Relaxed crystal structures

In2Bi (P63/mmc), relaxed in LDA:
{"group": "P6_3/mmc", "cell": {"a": 5.398, "c": 6.402}, "sites": [["In", "2a", 0, 0, 0], ["In", "2c", "1/3", "2/3", 0.25], ["Bi", "2d", "1/3", "2/3", 0.75]]}

Zr5InBi3 (P63/mcm), relaxed in r2SCAN+rVV10:
{"group": "P6_3/mcm", "cell": {"a": 8.924, "c": 5.964}, "sites": [["Zr", "4d", "1/3", "2/3", 0], ["Zr", "6g", 0.2792, 0, 0.25], ["In", "2b", 0, 0, 0], ["Bi", "6g", 0.6158, 0, 0.25]]}

Ho10In3Bi3 (P-62m), relaxed in r2SCAN+rVV10:
{"group": "P-62m", "cell": {"a": 8.915, "c": 6.504}, "sites": [["Ho", "3f", 0.2368, 0, 0], ["Ho", "3g", 0.7633, 0, 0.5], ["Ho", "4h", "1/3", "2/3", 0.2425], ["In", "3f", 0.6061, 0, 0], ["Bi", "3g", 0.3956, 0, 0.5]]}

InSn3Bi (P21/m), relaxed in r2SCAN+rVV10:
{"group": "P2_1/m", "cell": {"a": 6.823, "b": 4.174, "c": 10.125, "beta": 87.34}, "sites": [["In", "2e", 0.0096, 0.25, 0.1313], ["Sn", "2e", 0.1543, 0.25, 0.6644], ["Sn", "2e", 0.5087, 0.25, 0.2542], ["Sn", "2e", 0.6584, 0.25, 0.9456], ["Bi", "2e", 0.7428, 0.25, 0.5616]]}
